Relaxed structures from a DFT study of these cases:
- the reaction ZrCl* + F* + HCl(g) → ZrCl2* + HF(g) at a top Zr atom (originally bonded to already come out onto the surface, 6.4 Å from its site, and has 6 F) on fluorinated monoclinic ZrO2(-111), with 18.0 F per nm²
- the reaction ZrCl2* + 2 F* → Zr vacancy + ZrF2Cl2(g) at a top Zr atom (originally bonded to already come out onto the surface, 6.4 Å from its site, and has 6 F) on fluorinated monoclinic ZrO2(-111), with 18.0 F per nm²
- the reaction Zr* + 4 F* → Zr vacancy + ZrF4(g) at a top Zr atom (originally bonded to already come out onto the surface, 6.4 Å from its site, and has 6 F) on fluorinated monoclinic ZrO2(-111), with 18.0 F per nm²
- the reaction Zr* + 4 F* + 2 HCl(g) → Zr vacancy + ZrF2Cl2(g) + 2 HF(g) at a top Zr atom (originally bonded to already come out onto the surface, 6.4 Å from its site, and has 6 F) on fluorinated monoclinic ZrO2(-111), with 18.0 F per nm²
- the reaction ZrCl* + F* + SiCl4(g) → ZrCl2* + SiFCl3(g) at a top Zr atom (originally bonded to already come out onto the surface, 6.4 Å from its site, and has 6 F) on fluorinated monoclinic ZrO2(-111), with 18.0 F per nm²
- the reaction Zr* + 4 F* + 2 SiCl4(g) → Zr vacancy + ZrF2Cl2(g) + 2 SiFCl3(g) at a top Zr atom (originally bonded to already come out onto the surface, 6.4 Å from its site, and has 6 F) on fluorinated monoclinic ZrO2(-111), with 18.0 F per nm²
- a top Zr atom (originally bonded to already come out onto the surface, 6.4 Å from its site, and has 6 F) carrying 1 Cl (the surface has 1 F fewer) on fluorinated monoclinic ZrO2(-111), with 18.0 F per nm²
- a top Zr atom (originally bonded to already come out onto the surface, 6.4 Å from its site, and has 6 F) carrying 2 Cl (the surface has 2 F fewer) on fluorinated monoclinic ZrO2(-111), with 18.0 F per nm²

They can include metastable forms and reference structures, such as a clean host or a free molecule. Learned potentials proposed many of the starting structures, and made any amorphous part.

A slab (Cl2F46O48Zr36), relaxed in r2SCAN+rVV10 with the first 48 atoms held:
132
Lattice="11.9703 0 0 -4.9808 11.1149 0 0 0 30" pbc="T T F"
F 9.416 1.998 6.005
F 3.769 5.708 6.004
F -1.879 9.416 6
F 6.556 1.361 6.582
F 0.907 5.067 6.582
F 7.224 8.771 6.582
F 2.499 2.951 6.812
F 8.819 6.657 6.812
F 3.168 10.36 6.813
F -0.054 2.424 6.918
F 6.268 6.127 6.92
F 0.618 9.832 6.919
F 1.662 0.015 7.116
F 7.983 3.722 7.116
F 2.332 7.427 7.116
F 10.669 0.321 7.457
F 5.018 4.027 7.457
F -0.633 7.733 7.457
Zr 9.733 2.516 7.792
Zr 4.082 6.221 7.793
Zr -1.568 9.925 7.79
O 4.276 0.652 7.855
O -1.375 4.358 7.854
O 4.945 8.062 7.856
Zr 6.382 0.217 8.083
Zr 0.73 3.923 8.081
Zr 7.05 7.628 8.082
Zr 3.832 2.529 8.253
Zr -1.818 6.235 8.253
Zr 4.502 9.94 8.254
F 8.421 0.907 8.529
F 2.77 4.612 8.528
F -2.88 8.319 8.529
Zr 0.496 0.382 8.725
Zr 6.815 4.087 8.724
Zr 1.165 7.793 8.724
F 1.828 2.098 8.913
F 8.149 5.802 8.914
F 2.499 9.507 8.915
O 5.924 2.207 8.965
O 0.273 5.912 8.964
O 6.593 9.617 8.966
O -0.662 2.122 9.224
O 5.658 5.827 9.225
O 0.008 9.533 9.225
O 8.57 3.279 9.473
O 2.92 6.984 9.473
O -2.73 10.69 9.473
O 3.849 2.977 10.196
O -1.801 6.663 10.201
O 4.526 10.37 10.192
O 6.653 0.254 10.511
O 1.002 3.953 10.525
O 7.337 7.629 10.522
O 0.222 0.286 10.839
O 6.552 3.998 10.844
O 0.891 7.701 10.837
Zr 5.527 2.036 11.145
Zr -0.083 5.728 11.122
Zr 6.243 9.419 11.122
O 4.239 0.46 11.282
Zr -0.287 2.366 11.342
O -1.405 4.169 11.332
O 4.931 7.871 11.298
Zr 0.385 9.783 11.343
Zr 6.04 6.059 11.352
Zr 8.611 3.547 11.542
Zr 2.96 7.264 11.541
Zr -2.694 10.943 11.543
O 9.71 1.739 11.571
O 4.072 5.454 11.562
O -1.569 9.138 11.593
Zr 8.421 0.162 11.709
Zr 2.79 3.888 11.762
Zr -2.881 7.571 11.764
O 1.769 1.908 12.018
O 2.434 9.333 12.022
O 8.118 5.584 12.086
O 7.304 1.968 12.384
O 1.68 5.683 12.38
O -3.973 9.353 12.361
O 4.467 2.928 12.693
O -1.171 6.629 12.673
O 5.17 10.341 12.659
O -0.277 2.62 13.413
O 6.073 6.305 13.408
O 0.464 10.164 13.413
O 2.667 0.085 13.646
O 3.35 7.569 13.624
O 8.924 3.702 13.744
O 3.128 11.108 13.847
F 0.199 0.091 13.94
O 2.37 3.7 13.899
O -3.248 7.385 13.925
F 0.833 7.584 13.894
Zr 1.511 1.813 14.112
F 6.427 3.783 14.154
Zr 7.797 5.507 14.209
Zr 2.184 9.261 14.166
F -0.078 4.973 14.35
F 6.235 8.691 14.346
F 5.539 1.428 14.524
Zr 7.676 1.955 14.623
Zr -1.145 7.099 14.597
Zr 5.202 10.794 14.598
Zr 4.391 3.418 14.72
Zr 1.937 5.737 14.753
Zr -3.681 9.38 14.799
O 4.009 5.355 14.912
O 9.74 1.554 15.038
O -1.575 8.979 14.961
Zr 4.885 7.158 15.107
Zr -0.736 10.84 15.118
Zr -1.357 3.39 15.172
F 3.218 1.843 15.423
F -2.276 5.569 15.375
F 3.991 9.343 15.428
F 0.355 2.132 15.743
F 6.645 6.074 15.778
F 0.982 9.58 15.757
F 2.682 7.296 15.893
F 0.232 6.676 16.008
F 6.534 10.346 16.043
F -2.887 10.843 15.982
F 7.378 0.816 16.145
F 1.896 4.574 16.259
F 8.15 8.249 16.314
F 5.22 3.258 16.431
Cl 8.142 3.609 16.47
F 4.541 0.184 16.918
F 5.094 7.609 16.928
Cl -0.839 3.991 17.401

A slab (Cl2F46O48Zr36), relaxed in r2SCAN+rVV10 with the first 48 atoms held:
132
Lattice="11.9703 0 0 -4.9808 11.1149 0 0 0 30" pbc="T T F"
F 9.416 1.998 6.005
F 3.769 5.708 6.004
F -1.879 9.416 6
F 6.556 1.361 6.582
F 0.907 5.067 6.582
F 7.224 8.771 6.582
F 2.499 2.951 6.812
F 8.819 6.657 6.812
F 3.168 10.36 6.813
F -0.054 2.424 6.918
F 6.268 6.127 6.92
F 0.618 9.832 6.919
F 1.662 0.015 7.116
F 7.983 3.722 7.116
F 2.332 7.427 7.116
F 10.669 0.321 7.457
F 5.018 4.027 7.457
F -0.633 7.733 7.457
Zr 9.733 2.516 7.792
Zr 4.082 6.221 7.793
Zr -1.568 9.925 7.79
O 4.276 0.652 7.855
O -1.375 4.358 7.854
O 4.945 8.062 7.856
Zr 6.382 0.217 8.083
Zr 0.73 3.923 8.081
Zr 7.05 7.628 8.082
Zr 3.832 2.529 8.253
Zr -1.818 6.235 8.253
Zr 4.502 9.94 8.254
F 8.421 0.907 8.529
F 2.77 4.612 8.528
F -2.88 8.319 8.529
Zr 0.496 0.382 8.725
Zr 6.815 4.087 8.724
Zr 1.165 7.793 8.724
F 1.828 2.098 8.913
F 8.149 5.802 8.914
F 2.499 9.507 8.915
O 5.924 2.207 8.965
O 0.273 5.912 8.964
O 6.593 9.617 8.966
O -0.662 2.122 9.224
O 5.658 5.827 9.225
O 0.008 9.533 9.225
O 8.57 3.279 9.473
O 2.92 6.984 9.473
O -2.73 10.69 9.473
O 3.85 2.967 10.196
O -1.8 6.663 10.196
O 4.521 10.376 10.2
O 6.654 0.242 10.513
O 1 3.943 10.51
O 7.324 7.649 10.51
O 0.221 0.289 10.841
O 6.54 3.99 10.838
O 0.894 7.699 10.838
Zr 5.552 2.02 11.125
Zr -0.089 5.722 11.118
Zr 6.227 9.43 11.127
O 4.25 0.461 11.311
O -1.392 4.157 11.323
Zr 6.034 6.066 11.333
O 4.921 7.874 11.308
Zr 0.387 9.771 11.341
Zr -0.294 2.361 11.356
Zr 8.606 3.54 11.545
Zr 2.956 7.248 11.541
Zr -2.694 10.948 11.542
O 9.721 1.734 11.572
O 4.067 5.442 11.559
O -1.577 9.142 11.565
Zr 8.416 0.174 11.749
Zr 2.766 3.887 11.744
Zr -2.883 7.583 11.743
O 1.766 1.917 12.019
O 8.096 5.605 12.026
O 2.455 9.318 12.033
O 7.318 1.958 12.368
O 1.664 5.659 12.364
O -3.975 9.366 12.355
O 4.459 2.934 12.677
O -1.172 6.619 12.671
O 5.154 10.359 12.687
O 6.061 6.316 13.396
O 0.432 10.036 13.404
O -0.269 2.584 13.49
O 9.005 3.791 13.649
O 3.339 7.489 13.645
O 2.661 0.087 13.658
O 2.393 3.705 13.917
F 6.484 3.802 13.945
O -3.256 7.389 13.88
F 0.853 7.512 13.935
O 3.077 11.105 13.9
F 0.2 0.072 13.973
Zr 1.522 1.821 14.13
Zr 7.818 5.513 14.14
Zr 2.191 9.225 14.152
F 5.542 1.275 14.327
F 6.232 8.674 14.322
F -0.104 4.956 14.416
Zr 4.481 3.381 14.619
Zr -1.149 7.062 14.605
Zr 5.183 10.811 14.624
Zr 7.56 1.964 14.778
Zr 1.954 5.707 14.794
Zr -3.693 9.357 14.786
O -1.578 8.936 14.944
O 4.052 5.267 15.007
O 9.657 1.568 15.051
Zr 4.916 7.108 15.095
Zr -0.737 10.789 15.105
Zr -1.486 3.421 15.185
F 3.326 1.853 15.406
F -2.373 5.597 15.399
F 4.002 9.303 15.407
F 6.653 5.894 15.751
F 1.013 9.574 15.756
F 8.29 3.527 15.908
F 2.741 7.229 15.943
F 0.205 6.687 16.046
F -2.817 10.751 16.014
F 5.81 2.934 16.052
F 6.508 10.285 16.052
F 7.389 0.821 16.28
Cl 0.455 2.024 16.318
F 1.84 4.629 16.344
F 8.121 8.184 16.27
F 4.607 0.211 16.877
F 5.222 7.607 16.888
Cl -1.341 4.091 17.479

A slab (Cl2F46O48Zr36), relaxed in r2SCAN+rVV10 with the first 48 atoms held:
132
Lattice="11.9703 0 0 -4.9808 11.1149 0 0 0 30" pbc="T T F"
F 9.416 1.998 6.005
F 3.769 5.708 6.004
F -1.879 9.416 6
F 6.556 1.361 6.582
F 0.907 5.067 6.582
F 7.224 8.771 6.582
F 2.499 2.951 6.812
F 8.819 6.657 6.812
F 3.168 10.36 6.813
F -0.054 2.424 6.918
F 6.268 6.127 6.92
F 0.618 9.832 6.919
F 1.662 0.015 7.116
F 7.983 3.722 7.116
F 2.332 7.427 7.116
F 10.669 0.321 7.457
F 5.018 4.027 7.457
F -0.633 7.733 7.457
Zr 9.733 2.516 7.792
Zr 4.082 6.221 7.793
Zr -1.568 9.925 7.79
O 4.276 0.652 7.855
O -1.375 4.358 7.854
O 4.945 8.062 7.856
Zr 6.382 0.217 8.083
Zr 0.73 3.923 8.081
Zr 7.05 7.628 8.082
Zr 3.832 2.529 8.253
Zr -1.818 6.235 8.253
Zr 4.502 9.94 8.254
F 8.421 0.907 8.529
F 2.77 4.612 8.528
F -2.88 8.319 8.529
Zr 0.496 0.382 8.725
Zr 6.815 4.087 8.724
Zr 1.165 7.793 8.724
F 1.828 2.098 8.913
F 8.149 5.802 8.914
F 2.499 9.507 8.915
O 5.924 2.207 8.965
O 0.273 5.912 8.964
O 6.593 9.617 8.966
O -0.662 2.122 9.224
O 5.658 5.827 9.225
O 0.008 9.533 9.225
O 8.57 3.279 9.473
O 2.92 6.984 9.473
O -2.73 10.69 9.473
O 3.849 2.997 10.207
O -1.8 6.652 10.204
O 4.529 10.414 10.189
O 6.655 0.27 10.516
O 1.009 3.924 10.517
O 7.343 7.651 10.502
O 0.219 0.289 10.834
O 6.547 4.004 10.839
O 0.893 7.709 10.835
Zr -0.064 5.721 11.14
Zr 6.222 9.419 11.118
O 4.231 0.459 11.249
Zr 5.534 2.044 11.158
O 4.91 7.869 11.198
Zr -0.267 2.355 11.287
Zr 6.038 6.07 11.324
Zr 0.367 9.794 11.326
O -1.378 4.159 11.361
Zr 2.951 7.237 11.521
O 9.738 1.754 11.616
Zr 8.608 3.586 11.558
O 4.107 5.432 11.631
O -1.576 9.154 11.612
Zr -2.699 10.985 11.559
Zr 8.426 0.188 11.724
Zr 2.778 3.84 11.817
Zr -2.873 7.563 11.75
O 2.409 9.368 12.01
O 1.749 1.903 12.078
O 8.065 5.642 12.091
O 1.707 5.661 12.321
O 7.328 1.98 12.387
O -3.998 9.36 12.377
O 4.404 2.79 12.719
O -1.136 6.647 12.675
O 5.147 10.307 12.67
F -0.209 2.568 13.38
O 6.093 6.61 13.39
O 0.477 10.223 13.427
O 3.456 7.715 13.539
O 8.775 3.796 13.643
O -2.327 11.093 13.678
F 6.232 4.095 13.829
O -3.199 7.392 13.9
O 8.105 0.053 13.957
O 2.356 3.665 14.047
F 0.923 7.549 14.042
F 0.175 0.058 14.14
Zr 2.182 9.296 14.123
F -0.011 5.059 14.346
Zr 7.774 5.516 14.282
Zr 1.492 1.774 14.372
Zr 7.965 2.207 14.621
Zr -1.134 6.931 14.642
Zr -3.498 9.365 14.629
Zr 5.109 10.833 14.618
Zr 4.463 3.434 14.719
F 6.273 8.907 14.672
F 5.859 1.592 14.788
O 3.993 5.386 14.784
O 9.894 1.662 14.935
Zr 4.861 7.188 14.865
Zr 1.864 5.577 15.032
O -1.435 8.901 14.998
Zr -0.681 10.797 15.149
F 3.4 1.744 15.359
F -2.493 5.703 15.529
F 3.988 9.265 15.488
F 7.625 3.884 15.776
F 6.494 6.258 15.83
F 1.138 9.719 15.794
O 0.497 2.097 15.97
F 2.836 7.194 15.95
F -2.864 10.84 15.966
F 0.252 6.608 16.152
F 8.132 8.457 16.28
F 5.083 3.489 16.515
F 5.958 10.877 16.469
F 2.013 4.523 16.578
F 4.569 0.126 16.964
Zr 10.816 1.907 17.044
Cl 8.161 1.234 17.065
Cl -1.545 4.11 17.743
F 11.308 1.167 18.702

A slab (Cl2F46O48Zr36), relaxed in r2SCAN+rVV10 with the first 48 atoms held:
132
Lattice="11.9703 0 0 -4.9808 11.1149 0 0 0 30" pbc="T T F"
F 9.416 1.998 6.005
F 3.769 5.708 6.004
F -1.879 9.416 6
F 6.556 1.361 6.582
F 0.907 5.067 6.582
F 7.224 8.771 6.582
F 2.499 2.951 6.812
F 8.819 6.657 6.812
F 3.168 10.36 6.813
F -0.054 2.424 6.918
F 6.268 6.127 6.92
F 0.618 9.832 6.919
F 1.662 0.015 7.116
F 7.983 3.722 7.116
F 2.332 7.427 7.116
F 10.669 0.321 7.457
F 5.018 4.027 7.457
F -0.633 7.733 7.457
Zr 9.733 2.516 7.792
Zr 4.082 6.221 7.793
Zr -1.568 9.925 7.79
O 4.276 0.652 7.855
O -1.375 4.358 7.854
O 4.945 8.062 7.856
Zr 6.382 0.217 8.083
Zr 0.73 3.923 8.081
Zr 7.05 7.628 8.082
Zr 3.832 2.529 8.253
Zr -1.818 6.235 8.253
Zr 4.502 9.94 8.254
F 8.421 0.907 8.529
F 2.77 4.612 8.528
F -2.88 8.319 8.529
Zr 0.496 0.382 8.725
Zr 6.815 4.087 8.724
Zr 1.165 7.793 8.724
F 1.828 2.098 8.913
F 8.149 5.802 8.914
F 2.499 9.507 8.915
O 5.924 2.207 8.965
O 0.273 5.912 8.964
O 6.593 9.617 8.966
O -0.662 2.122 9.224
O 5.658 5.827 9.225
O 0.008 9.533 9.225
O 8.57 3.279 9.473
O 2.92 6.984 9.473
O -2.73 10.69 9.473
O 3.845 2.97 10.201
O -1.802 6.652 10.195
O 4.525 10.374 10.192
O 6.652 0.254 10.514
O 0.996 3.945 10.526
O 7.33 7.632 10.509
O 0.22 0.293 10.837
O 6.548 3.992 10.841
O 0.889 7.697 10.837
Zr 5.527 2.036 11.147
Zr -0.082 5.725 11.12
Zr 6.238 9.42 11.118
O 4.241 0.463 11.297
Zr 6.032 6.059 11.336
O 4.929 7.87 11.298
Zr 0.386 9.781 11.347
Zr -0.288 2.362 11.353
O -1.399 4.159 11.362
Zr 8.607 3.541 11.542
O 4.065 5.448 11.545
Zr 2.956 7.258 11.54
Zr -2.696 10.948 11.543
O 9.715 1.738 11.58
O -1.569 9.143 11.579
Zr 8.417 0.158 11.717
Zr -2.882 7.581 11.741
Zr 2.789 3.884 11.771
O 1.764 1.912 12.026
O 2.438 9.325 12.021
O 8.107 5.587 12.06
O -3.973 9.363 12.339
O 7.308 1.967 12.387
O 1.678 5.67 12.375
O 4.477 2.946 12.701
O -1.181 6.633 12.653
O 5.171 10.345 12.659
O 6.04 6.27 13.396
O 0.469 10.149 13.412
O -0.261 2.598 13.486
O 3.354 7.551 13.619
O 2.658 0.081 13.655
O 8.907 3.723 13.741
O 3.118 11.089 13.848
F 0.207 0.069 13.947
O 2.37 3.695 13.928
O -3.268 7.395 13.875
F 0.832 7.568 13.879
Zr 1.521 1.802 14.134
F 6.448 3.765 14.204
Zr 7.781 5.521 14.169
Zr 2.184 9.239 14.17
F -0.107 4.995 14.312
F 6.236 8.653 14.304
F 5.54 1.407 14.502
Zr 7.668 1.929 14.646
Zr -1.158 7.083 14.58
Zr 5.208 10.789 14.595
Zr 4.403 3.414 14.728
Zr 1.919 5.736 14.77
Zr -3.677 9.354 14.784
O -1.564 8.961 14.902
O 9.714 1.542 14.996
O 3.991 5.344 14.957
Zr 4.882 7.146 15.104
Zr -0.727 10.82 15.126
Zr -1.403 3.432 15.161
F 3.258 1.813 15.415
F -2.361 5.616 15.363
F 4.003 9.331 15.421
F 6.641 6.041 15.764
F 0.974 9.55 15.757
F 2.662 7.323 15.878
F 0.216 6.685 15.997
F 6.54 10.246 16.026
F -2.814 10.739 16.02
F 7.353 0.774 16.15
Cl 0.422 1.975 16.343
F 1.841 4.631 16.307
F 8.182 8.186 16.277
F 5.254 3.221 16.429
Cl 8.241 3.522 16.544
F -0.927 4.269 16.802
F 4.581 0.179 16.919
F 5.09 7.587 16.927

A slab (Cl2F46O48Zr36), relaxed in r2SCAN+rVV10 with the first 48 atoms held:
132
Lattice="11.9703 0 0 -4.9808 11.1149 0 0 0 30" pbc="T T F"
F 9.416 1.998 6.005
F 3.769 5.708 6.004
F -1.879 9.416 6
F 6.556 1.361 6.582
F 0.907 5.067 6.582
F 7.224 8.771 6.582
F 2.499 2.951 6.812
F 8.819 6.657 6.812
F 3.168 10.36 6.813
F -0.054 2.424 6.918
F 6.268 6.127 6.92
F 0.618 9.832 6.919
F 1.662 0.015 7.116
F 7.983 3.722 7.116
F 2.332 7.427 7.116
F 10.669 0.321 7.457
F 5.018 4.027 7.457
F -0.633 7.733 7.457
Zr 9.733 2.516 7.792
Zr 4.082 6.221 7.793
Zr -1.568 9.925 7.79
O 4.276 0.652 7.855
O -1.375 4.358 7.854
O 4.945 8.062 7.856
Zr 6.382 0.217 8.083
Zr 0.73 3.923 8.081
Zr 7.05 7.628 8.082
Zr 3.832 2.529 8.253
Zr -1.818 6.235 8.253
Zr 4.502 9.94 8.254
F 8.421 0.907 8.529
F 2.77 4.612 8.528
F -2.88 8.319 8.529
Zr 0.496 0.382 8.725
Zr 6.815 4.087 8.724
Zr 1.165 7.793 8.724
F 1.828 2.098 8.913
F 8.149 5.802 8.914
F 2.499 9.507 8.915
O 5.924 2.207 8.965
O 0.273 5.912 8.964
O 6.593 9.617 8.966
O -0.662 2.122 9.224
O 5.658 5.827 9.225
O 0.008 9.533 9.225
O 8.57 3.279 9.473
O 2.92 6.984 9.473
O -2.73 10.69 9.473
O 3.845 2.956 10.204
O -1.82 6.662 10.202
O 4.53 10.373 10.212
O 6.665 0.252 10.535
O 0.983 3.873 10.504
O 7.357 7.655 10.576
O 0.245 0.308 10.823
O 6.552 3.992 10.826
O 0.867 7.72 10.823
Zr 5.57 2.014 11.11
Zr -0.085 5.721 11.134
Zr 6.189 9.437 11.173
O 4.238 0.459 11.289
Zr -0.287 2.348 11.276
O -1.404 4.154 11.335
O 4.941 7.85 11.256
Zr 0.402 9.764 11.34
Zr 6.048 6.063 11.378
O 9.731 1.756 11.518
Zr 8.609 3.555 11.489
Zr 2.954 7.226 11.542
Zr -2.671 10.974 11.515
O 4.127 5.4 11.63
O -1.588 9.16 11.622
Zr 8.46 0.162 11.793
Zr 2.766 3.888 11.798
Zr -2.868 7.554 11.785
O 2.454 9.3 11.998
O 8.08 5.582 12.128
O 1.702 5.668 12.136
O 1.766 1.867 12.162
O 7.357 1.994 12.382
O -3.978 9.443 12.399
O 4.471 2.813 12.67
O -1.185 6.608 12.686
O 5.217 10.373 12.747
F -0.175 2.743 13.351
O 0.495 10.189 13.371
O 6.033 6.41 13.474
F 8.937 3.765 13.634
O 3.487 7.582 13.574
O 2.651 0.015 13.865
O -3.274 7.433 13.928
O 3.076 11.081 13.854
O 2.505 3.76 13.95
F 0.811 7.667 13.985
Zr 2.228 9.187 14.119
O 6.489 3.856 14.185
F 9.864 1.687 14.302
Zr 1.44 1.811 14.271
F 0.174 5.166 14.314
Zr 7.753 5.465 14.29
Zr -3.542 9.448 14.513
O 0.224 0.204 14.632
Zr 4.618 3.303 14.564
F 6.254 8.847 14.597
Zr 7.695 2.042 14.653
Zr -1.093 6.987 14.652
Zr 5.155 10.872 14.811
O 5.738 1.508 15.014
O -1.528 8.947 14.97
Zr 4.813 7.046 15.057
Zr -0.533 10.903 15.066
O 4.096 5.15 15.33
F -2.411 5.621 15.437
F 3.916 9.238 15.407
F 3.277 1.829 15.455
Zr 1.855 5.176 15.537
F 0.926 3.075 15.771
F 1.155 9.808 15.787
F 6.72 6.172 15.86
F 2.658 7.088 15.855
F 8.119 3.41 16
F 8.592 0.75 16.074
F 0.196 6.512 16.229
F -3.972 9.045 16.434
F 5.772 10.458 16.725
F 5.274 7.833 16.908
F -1.145 10.824 16.866
F 2.126 4.676 17.318
Zr 6.565 9.081 18.194
Cl 7.67 7.148 18.949
Cl -4.074 10.835 19.018
F 5.079 9.222 19.332

A slab (Cl2F46O48Zr36), relaxed in r2SCAN+rVV10 with the first 48 atoms held:
132
Lattice="11.9703 0 0 -4.9808 11.1149 0 0 0 30" pbc="T T F"
F 9.416 1.998 6.005
F 3.769 5.708 6.004
F -1.879 9.416 6
F 6.556 1.361 6.582
F 0.907 5.067 6.582
F 7.224 8.771 6.582
F 2.499 2.951 6.812
F 8.819 6.657 6.812
F 3.168 10.36 6.813
F -0.054 2.424 6.918
F 6.268 6.127 6.92
F 0.618 9.832 6.919
F 1.662 0.015 7.116
F 7.983 3.722 7.116
F 2.332 7.427 7.116
F 10.669 0.321 7.457
F 5.018 4.027 7.457
F -0.633 7.733 7.457
Zr 9.733 2.516 7.792
Zr 4.082 6.221 7.793
Zr -1.568 9.925 7.79
O 4.276 0.652 7.855
O -1.375 4.358 7.854
O 4.945 8.062 7.856
Zr 6.382 0.217 8.083
Zr 0.73 3.923 8.081
Zr 7.05 7.628 8.082
Zr 3.832 2.529 8.253
Zr -1.818 6.235 8.253
Zr 4.502 9.94 8.254
F 8.421 0.907 8.529
F 2.77 4.612 8.528
F -2.88 8.319 8.529
Zr 0.496 0.382 8.725
Zr 6.815 4.087 8.724
Zr 1.165 7.793 8.724
F 1.828 2.098 8.913
F 8.149 5.802 8.914
F 2.499 9.507 8.915
O 5.924 2.207 8.965
O 0.273 5.912 8.964
O 6.593 9.617 8.966
O -0.662 2.122 9.224
O 5.658 5.827 9.225
O 0.008 9.533 9.225
O 8.57 3.279 9.473
O 2.92 6.984 9.473
O -2.73 10.69 9.473
O 3.849 2.968 10.203
O -1.825 6.658 10.203
O 4.525 10.365 10.22
O 6.673 0.247 10.53
O 0.976 3.88 10.494
O 7.358 7.661 10.588
O 0.238 0.302 10.83
O 6.555 3.993 10.827
O 0.866 7.721 10.817
Zr 5.572 2.008 11.105
Zr -0.09 5.718 11.121
O 4.24 0.461 11.249
Zr 6.2 9.44 11.189
Zr -0.287 2.35 11.276
O 4.937 7.855 11.262
Zr 0.386 9.767 11.314
O -1.405 4.147 11.356
Zr 6.044 6.068 11.365
O 9.726 1.75 11.52
Zr 8.606 3.544 11.498
Zr 2.949 7.231 11.543
Zr -2.683 10.973 11.524
O 4.123 5.409 11.628
O -1.581 9.154 11.6
Zr 8.457 0.158 11.802
Zr 2.766 3.89 11.793
Zr -2.871 7.574 11.808
O 2.409 9.304 12.034
O 1.756 1.892 12.135
O 8.074 5.583 12.134
O 1.7 5.669 12.13
O 7.352 1.988 12.387
O -3.967 9.439 12.434
O 4.495 2.827 12.67
O -1.19 6.59 12.676
O 5.202 10.365 12.754
F -0.176 2.701 13.367
O 0.441 10.243 13.378
O 6.015 6.389 13.466
O 3.477 7.603 13.578
O 2.706 0.044 13.692
F 8.916 3.757 13.663
O 2.509 3.74 13.945
O 3.053 11.059 13.869
O -3.254 7.439 13.951
F 0.804 7.673 13.965
Zr 2.208 9.186 14.145
F 9.852 1.654 14.303
Zr 1.463 1.785 14.255
O 6.522 3.831 14.285
F 0.187 5.142 14.292
Zr 7.747 5.492 14.267
O 0.245 0.182 14.605
Zr 4.637 3.288 14.566
Zr -1.088 6.924 14.637
F 6.241 8.838 14.591
Zr -3.494 9.477 14.635
Zr 7.699 2.002 14.696
Zr 5.171 10.835 14.818
O -1.431 8.892 14.906
O 5.721 1.457 15.04
Zr 4.799 7.035 15.049
Zr -0.6 10.87 14.972
O 4.086 5.138 15.323
F -2.435 5.583 15.443
F 3.897 9.218 15.429
F 3.314 1.827 15.454
Zr 1.862 5.136 15.538
F 0.945 3.048 15.767
F 6.702 6.167 15.849
F 2.634 7.069 15.84
F 1.045 9.826 15.817
F 8.639 0.652 16.09
F 8.151 3.225 16.125
F -2.416 10.724 16.117
F 0.197 6.458 16.228
F 7.935 8.708 16.423
F 5.864 10.382 16.707
F 5.213 7.77 16.928
F 2.146 4.645 17.322
Zr 6.557 8.946 18.192
F -4.172 10.267 18.717
Cl 7.542 6.989 19.048
Cl 4.791 9.389 19.664
